Relaxed surfaces of VNbTa6P8 (Pmm2)

Miller indices refer to the conventional cell with roughly a = 6.6 Å, b = 3.3 Å, c = 11.2 Å. A slab's termination, or an adsorbate's site, needn't be the most stable one. Unless it was free, the lattice is the bulk crystal's, which may come from another functional.

A (001) slab (1 Nb, 8 P, 6 Ta and 1 V atoms), relaxed in RPBE with the first 10 atoms held:
16
Lattice="3.3429 0 0 0 6.6517 0 0 0 24.4436" pbc="T T F"
Nb 0 3.326 6.272
V 0 0 6.495
P 1.671 1.632 7.054
P 1.671 5.019 7.054
Ta 0 1.653 9.009
Ta 0 4.999 9.009
P 1.671 0 9.978
P 1.671 3.326 9.965
Ta 1.671 1.667 11.892
Ta 1.671 4.985 11.892
P 0 0 12.873
P 0 3.326 12.875
Ta 1.671 0 14.797
Ta 1.671 3.326 14.8
P 0 1.663 15.782
P 0 4.989 15.782

A (001) slab with N added as an adsorbate (1 N, 2 Nb, 16 P, 12 Ta and 2 V atoms), relaxed in RPBE with the first 20 atoms held:
33
Lattice="-6.6859 0 0 -3.3429 -6.6517 0 0 0 24.4436" pbc="T T F"
P -6.686 -4.992 6.175
P -3.343 -4.992 6.175
P -6.686 -1.66 6.175
P -3.343 -1.66 6.175
Ta -5.014 -3.326 7.152
Ta -1.671 -3.326 7.152
Ta -5.014 0 7.164
Ta -1.671 0 7.164
P -6.686 -3.326 9.077
P -3.343 -3.326 9.077
P -3.343 0 9.097
P 0 0 9.097
Ta -8.357 -4.985 10.052
Ta -5.014 -4.985 10.052
Ta -5.014 -1.667 10.052
Ta -1.671 -1.667 10.052
P -5.014 -3.326 11.979
P -1.671 -3.326 11.979
P -5.014 0 11.965
P -1.671 0 11.965
Ta -6.67 -4.99 12.949
Ta -3.359 -4.99 12.949
Ta -6.67 -1.662 12.95
Ta -3.359 -1.662 12.949
P -8.357 -5.036 14.791
P -1.671 -1.618 14.792
P -5.014 -4.986 15.016
P -5.014 -1.667 15.016
V -6.685 -0.001 15.416
V -3.343 0 15.416
Nb -6.893 -3.327 15.928
Nb -3.135 -3.327 15.927
N -1.671 -3.326 17.199

A (001) slab with N added as an adsorbate (1 N, 2 Nb, 16 P, 12 Ta and 2 V atoms), relaxed in RPBE with the first 20 atoms held:
33
Lattice="-6.6859 0 0 -3.3429 -6.6517 0 0 0 24.4436" pbc="T T F"
P -6.686 -4.992 6.175
P -3.343 -4.992 6.175
P -6.686 -1.66 6.175
P -3.343 -1.66 6.175
Ta -5.014 -3.326 7.152
Ta -1.671 -3.326 7.152
Ta -5.014 0 7.164
Ta -1.671 0 7.164
P -6.686 -3.326 9.077
P -3.343 -3.326 9.077
P -3.343 0 9.097
P 0 0 9.097
Ta -8.357 -4.985 10.052
Ta -5.014 -4.985 10.052
Ta -5.014 -1.667 10.052
Ta -1.671 -1.667 10.052
P -5.014 -3.326 11.979
P -1.671 -3.326 11.979
P -5.014 0 11.965
P -1.671 0 11.965
Ta -6.686 -4.992 12.889
Ta -3.343 -4.992 12.921
Ta -6.686 -1.666 12.998
Ta -3.343 -1.649 12.996
P -8.296 -5.057 14.766
P -5.076 -5.057 14.766
P -5.01 -1.624 15.006
P -1.676 -1.624 15.006
V -6.686 -6.63 15.501
Nb -6.686 -3.377 15.619
V -3.343 -6.462 15.712
Nb -3.343 -3.558 15.821
N -3.343 -5.167 16.956
